Relaxed crystal structures

LaTa3O9 (Pnma), relaxed in r2SCANh:
{"group": "Pnma", "cell": {"a": 6.576, "b": 7.669, "c": 12.501}, "sites": [["La", "4c", 0.0482, 0.25, 0.5229], ["Ta", "4a", 0, 0, 0], ["Ta", "8d", 0.219, 0.0022, 0.2835], ["O", "4c", 0.1921, 0.25, 0.3184], ["O", "4c", 0.2938, 0.25, 0.7958], ["O", "4c", 0.4366, 0.25, 0.5202], ["O", "8d", 0.027, 0.0323, 0.1565], ["O", "8d", 0.0896, 0.0167, 0.6657], ["O", "8d", 0.2168, 0.5276, 0.4566]]}

LaO(O2) (Cmcm), relaxed in r2SCANh:
{"group": "Cmcm", "cell": {"a": 4.087, "b": 12.9, "c": 4.066}, "sites": [["La", "4c", 0, 0.154, 0.25], ["O", "4c", 0, 0.7411, 0.25], ["O", "8g", 0.1602, 0.4434, 0.25]]}

Ta3O2 (Aem2), relaxed in r2SCANh:
{"group": "Aem2", "cell": {"a": 6.843, "b": 15.496, "c": 5.34}, "sites": [["Ta", "4c", 0.01, 0.25, 0], ["Ta", "4c", 0.3523, 0.25, 0.2764], ["Ta", "8d", 0.1148, 0.0935, 0.259], ["Ta", "8d", 0.2923, 0.1517, 0.7395], ["O", "8d", 0.1656, 0.0381, 0.889], ["O", "8d", 0.4081, 0.1176, 0.362]]}

La2O2(O2) (C2/m), relaxed in r2SCANh:
{"group": "C2/m", "cell": {"a": 6.805, "b": 4.115, "c": 6.678, "beta": 97.89}, "sites": [["La", "4i", 0.2009, 0, 0.2311], ["O", "4i", 0.153, 0, 0.8615], ["O", "4i", 0.4276, 0, 0.5722]]}

LaTaO4 (P21/c), relaxed in r2SCANh:
{"group": "P2_1/c", "cell": {"a": 7.657, "b": 5.567, "c": 7.809, "beta": 101.37}, "sites": [["La", "4e", 0.1552, 0.2276, 0.4024], ["Ta", "4e", 0.3329, 0.7342, 0.1961], ["O", "4e", 0.1186, 0.5175, 0.1687], ["O", "4e", 0.1654, -0.0101, 0.1368], ["O", "4e", 0.332, 0.666, 0.9478], ["O", "4e", 0.4474, 0.0828, 0.7892]]}

LaTa7O19 (P-6c2), relaxed in r2SCANh:
{"group": "P-6c2", "cell": {"a": 6.229, "c": 19.987}, "sites": [["La", "2a", 0, 0, 0], ["Ta", "2c", "1/3", "2/3", 0], ["Ta", "12l", 0.0266, 0.3351, 0.1563], ["O", "4g", 0, 0, 0.1328], ["O", "4h", "1/3", "2/3", 0.168], ["O", "6k", 0.0426, 0.2909, 0.25], ["O", "12l", 0.0979, 0.3888, 0.0575], ["O", "12l", 0.4203, 0.0874, 0.6538]]}
